Relaxed surfaces of CaBeF4 (I41/a)

Miller indices refer to the conventional cell with roughly a = 4.9 Å, c = 10.9 Å. A slab's termination, or an adsorbate's site, needn't be the most stable one. Unless it was free, the lattice is the bulk crystal's, which may come from another functional.

A (103) slab (8 Be, 8 Ca and 32 F atoms), relaxed in r2SCAN:
48
Lattice="4.8339 0 0 -2.417 9.1302 0 0 0 26.608" pbc="T T F"
F -0.137 8.795 7.689
F 3.232 2.058 7.779
F -0.679 5.999 7.845
Be 3.048 0.721 8.39
Ca 3.577 4.1 8.579
F 0.786 3.062 8.687
Ca -1.321 7.608 9.125
F 4.273 0.139 9.171
F 2.133 5.802 9.562
F 2.009 0.976 9.806
Be 1.253 2.413 9.966
F 2.446 3.29 10.453
F -0.143 4.971 10.507
F 0.547 7.364 10.624
Be 1.098 5.896 10.695
F 0.092 2.239 10.983
Ca 3.651 0.335 11.475
F -1.793 8.044 11.512
F 1.784 5.494 12.052
Ca 3.618 3.956 12.27
F 2.424 1.98 12.703
Be -1.226 7.599 12.905
F -0.655 6.146 13.026
F -0.03 8.552 13.215
F 0.03 1.096 13.393
F 0.655 3.502 13.582
Be 1.226 2.049 13.703
F 2.41 7.668 13.905
Ca 1.216 5.692 14.338
F 3.05 4.154 14.556
Ca 3.6 0.183 15.133
F 1.793 1.604 15.096
F -0.092 7.409 15.625
Be 3.736 3.752 15.913
F -0.547 2.284 15.984
F 0.143 4.677 16.101
F 2.388 6.358 16.155
Be -1.253 7.235 16.642
F -2.009 8.673 16.802
F 2.701 3.846 17.046
F 2.978 0.379 17.437
Ca 1.321 2.04 17.483
F -0.786 6.586 17.921
Ca 1.257 5.549 18.029
Be 1.786 8.927 18.218
F 0.679 3.649 18.763
F 1.602 7.591 18.829
F 0.137 0.853 18.919

A (112) slab (8 Be, 8 Ca and 32 F atoms), relaxed in r2SCAN:
48
Lattice="6.5168 0 0 0 6.8362 0 0 0 26.5508" pbc="T T F"
F 5.011 6.55 7.65
F 2.728 3.904 8.164
F 4.631 2.33 8.441
F 2.272 1.319 8.597
Ca 6.332 0.968 8.8
Be 3.196 2.621 8.831
Ca 3.282 5.99 8.782
F 0.849 5.63 8.987
F 0.468 3.076 9.679
Be 0.071 4.541 9.67
F 5.091 4.751 9.767
F 4.579 0.465 10.349
F 3.111 2.938 10.451
F 0.881 0.475 10.998
F 2.733 5.6 11.142
F 0.426 4.788 11.436
Be 1.393 6.057 11.724
Be 4.59 0.851 11.826
Ca 1.335 2.537 11.809
F 5.515 2.126 11.93
Ca 4.463 4.22 11.869
F 3.225 1.283 12.499
F 5.037 6.392 12.635
F 2.686 3.917 13.296
F 1.383 6.337 13.255
F 5.549 3.863 13.915
F 0.845 2.135 14.051
F 5.072 1.292 14.62
Ca 2.735 0.881 14.742
Be 5.996 2.567 14.725
Ca 6.123 6.034 14.682
Be 2.676 4.198 14.827
F 3.644 5.466 15.115
F 1.336 4.654 15.408
F 3.189 2.944 15.553
F 0.958 0.48 16.1
F 6.008 2.953 16.201
F 5.495 5.503 16.784
F 3.602 0.342 16.872
Be 3.998 5.713 16.881
F 3.221 4.624 17.563
Be 0.874 0.797 17.72
Ca 4.254 2.45 17.75
Ca 0.787 4.264 17.768
F 1.798 2.099 17.954
F 5.956 1.088 18.11
F 1.341 6.35 18.387
F 5.576 3.704 18.901

A (001) slab (4 Be, 4 Ca and 16 F atoms), relaxed in r2SCAN:
24
Lattice="4.8339 0 0 0 4.8339 0 0 0 24.9916" pbc="T T F"
F 3.168 2.518 7.514
F 1.666 4.733 7.514
Be 2.417 3.625 8.287
Ca 0 1.208 8.374
F 1.254 2.95 9.14
F 3.58 4.301 9.14
F 1.23 0.583 10.3
F 3.604 1.834 10.3
Be 2.417 1.208 11.112
Ca 0 3.625 11.105
F 3.031 0.026 11.933
F 1.803 2.391 11.933
F 0.614 0.026 13.059
F 4.22 2.391 13.059
Be 0 1.208 13.88
Ca 2.417 3.625 13.887
F 3.647 0.583 14.692
F 1.187 1.834 14.692
F 3.671 2.95 15.851
F 1.163 4.301 15.851
Ca 2.417 1.208 16.618
Be 0 3.625 16.705
F 0.751 2.518 17.478
F 4.083 4.733 17.478

A (101) slab (6 Be, 6 Ca and 24 F atoms), relaxed in r2SCAN:
36
Lattice="4.8339 0 0 -2.417 6.052 0 0 0 27.2072" pbc="T T F"
F -0.319 1.77 7.498
F -1.58 3.969 7.684
Ca 1.151 0.084 7.822
F 0.784 5.245 8.279
Be 3.629 2.666 8.406
F 2.293 1.846 8.743
F 0.022 0.285 9.702
Be 1.225 5.348 9.737
F -0.563 2.987 9.836
F 1.826 4.112 10.485
F 0.017 5.852 10.587
Ca 1.227 1.893 10.833
Ca -1.21 4.412 11.935
F 0.009 0.399 12.229
F 3.054 2.143 12.281
F 0.617 3.177 12.716
Be 3.64 0.915 13.063
F 0.031 5.981 13.27
F 2.386 4.453 13.938
Be 1.194 3.467 14.144
F 4.217 1.205 14.491
F 1.78 2.239 14.926
F -0.009 3.983 14.978
Ca -1.207 6.022 15.272
Ca 3.607 2.489 16.374
F 2.4 4.583 16.62
F 3.008 0.27 16.722
F 0.563 1.395 17.372
F -0.022 4.097 17.505
Be 1.191 5.086 17.47
F 2.541 2.536 18.464
Be 1.205 1.716 18.801
F 1.633 5.189 18.928
Ca -1.151 4.298 19.385
F 1.58 0.413 19.524
F 0.319 2.612 19.709

A (110) slab (8 Be, 8 Ca and 32 F atoms), relaxed in r2SCAN:
48
Lattice="6.5168 0 0 -2.9312 5.8204 0 0 0 27.87" pbc="T T F"
F 0.149 4.418 7.453
F 2.883 3.863 7.641
Ca 1.985 5.766 7.978
F 5.185 2.311 8.166
F 0.572 0.375 8.409
Be -0.305 3.423 8.449
F 2.97 0.705 9.118
F 0.859 2.939 9.367
Be 1.572 0.115 9.482
Ca 3.275 2.933 9.513
F -1.2 4.301 9.669
F 2.442 5.052 10.145
F 1.188 0.696 10.904
F 4.803 1.528 10.915
Be 4.846 0.022 11.359
Ca 0.14 2.834 11.478
F 2.461 2.964 11.794
F 0.556 5.151 11.764
F -1.76 3.58 12.6
F 2.841 5.809 12.632
Be 3.397 2.911 13.02
Ca -1.297 5.817 13.07
F 3.473 1.418 13.487
F 0.666 2.102 13.593
F 2.92 3.718 14.277
F 0.113 4.402 14.383
Ca 4.883 0.003 14.8
Be 0.189 2.91 14.85
F 0.745 0.011 15.238
F 5.345 2.241 15.27
F 3.029 0.67 16.106
F 1.124 2.856 16.076
Ca 3.445 2.986 16.392
Be -1.26 5.798 16.511
F -1.217 4.292 16.955
F 2.398 5.124 16.966
F 1.144 0.768 17.725
F 4.786 1.519 18.201
Ca 0.311 2.887 18.357
Be 2.014 5.705 18.388
F 2.727 2.881 18.503
F 0.615 5.115 18.752
Be 3.891 2.398 19.421
F 3.013 5.446 19.461
F -1.6 3.509 19.704
Ca 1.601 0.055 19.892
F 0.702 1.957 20.229
F 3.436 1.402 20.417
